Relaxed structures: AlAs0.0625Sb0.9375/In0.875Al0.125As on AlSb(001)

Each layer is strained to the substrate's lattice, and an alloy is one quasirandom cell.

Bulk AlAs0.0625Sb0.9375, strained in its (001) plane (AlAs0.0625Sb0.9375), relaxed in r2SCAN+rVV10:
{"group": "P-4m2", "cell": {"a": 8.719, "c": 12.205}, "sites": [["Al", "4j", 0, 0.2377, 0.1177], ["Al", "4j", 0, 0.25, 0.6253], ["Al", "4k", 0.2482, 0.5, 0.3727], ["Al", "4k", 0.2492, 0.5, 0.8751], ["As", "1a", 0, 0, 0], ["Sb", "1b", 0.5, 0.5, 0], ["Sb", "1c", 0.5, 0.5, 0.5], ["Sb", "1d", 0, 0, 0.5], ["Sb", "2g", 0, 0.5, 0.0008], ["Sb", "2g", 0, 0.5, 0.4998], ["Sb", "8l", 0.2475, 0.248, 0.2474]]}

A superlattice of the two layers (27 Al, 26 As, 21 In and 22 Sb atoms), relaxed in r2SCAN:
96
Lattice="8.7186 0 0 0 8.7186 0 0 0 35.9421" pbc="T T T"
Al 0.106 0.005 0.806
Al 4.252 0.005 0.849
Al 0.02 4.356 0.755
Al 4.339 4.356 0.778
Sb 6.549 0.005 2.247
As 2.169 0.002 2.259
Sb 2.173 4.358 2.301
Sb 6.545 4.356 2.265
Al 2.174 2.066 3.707
Al 2.175 6.654 3.704
Al 6.543 2.172 3.788
Al 6.543 6.548 3.781
Sb 0.019 2.161 5.292
Sb 4.339 2.16 5.285
Sb 0.018 6.558 5.288
Sb 4.34 6.559 5.281
Al 4.36 0 6.84
Al 8.716 0 6.842
Al 0.015 4.36 6.816
Al 4.343 4.36 6.814
Sb 2.179 0 8.368
Sb 6.539 0 8.372
Sb 2.178 4.36 8.371
Sb 6.54 4.36 8.372
Al 2.176 2.177 9.902
Al 6.542 2.162 9.925
Al 2.176 6.542 9.902
Al 6.542 6.557 9.925
Sb 4.343 2.157 11.448
Sb 4.343 6.562 11.447
Sb 0.016 2.15 11.465
Sb 0.016 6.569 11.463
Al 0.005 4.36 12.948
Al 4.353 4.361 12.938
Al 4.255 8.718 13.031
Al 0.103 -0.001 13.068
Sb 2.183 4.361 14.47
Sb 6.534 4.362 14.467
As 2.201 8.717 14.485
Sb 6.516 8.716 14.492
Al 2.203 2.082 15.909
Al 2.203 6.637 15.916
Al 6.512 2.188 16.009
Al 6.512 6.531 16.019
Sb 0.025 2.152 17.432
Sb 0.027 6.567 17.445
Sb 4.328 2.253 17.527
Sb 4.326 6.466 17.539
In 0.033 4.353 19.139
In 0.003 0.007 19.2
In 4.355 0.006 19.185
Al 4.328 4.353 19.178
As 6.447 4.353 20.531
As 2.274 4.345 20.604
As 2.182 0.014 20.694
As 6.535 0.005 20.671
In 6.522 2.211 22.125
In 2.195 6.52 22.132
In 6.522 6.507 22.105
In 2.197 2.199 22.186
As 4.367 6.535 23.629
As 8.71 6.524 23.602
As 4.386 2.183 23.681
As 8.693 2.191 23.652
In 8.691 4.38 25.142
In 8.69 8.695 25.145
In 4.386 4.382 25.151
In 4.387 8.695 25.151
As 2.188 0 26.621
As 2.178 4.36 26.592
As 6.541 4.464 26.689
As 6.528 8.613 26.717
In 2.204 2.199 28.102
In 6.52 2.196 28.096
In 2.203 6.52 28.1
Al 6.524 6.52 28.097
As 8.717 2.182 29.55
As 4.471 6.433 29.541
As 8.614 6.533 29.453
As 4.369 2.283 29.637
Al 4.394 4.381 30.994
In 8.685 4.384 31.001
In 4.384 8.693 30.982
In 8.696 8.691 30.985
As 2.286 4.384 32.345
As 2.183 8.698 32.437
As 6.433 4.365 32.452
As 6.538 8.716 32.499
In 2.204 2.206 33.875
In 2.204 6.516 33.92
In 6.518 2.179 33.977
In 6.517 6.542 33.988
As 0.039 2.18 35.431
As 4.321 2.164 35.48
As 0.031 6.541 35.451
As 4.329 6.556 35.502
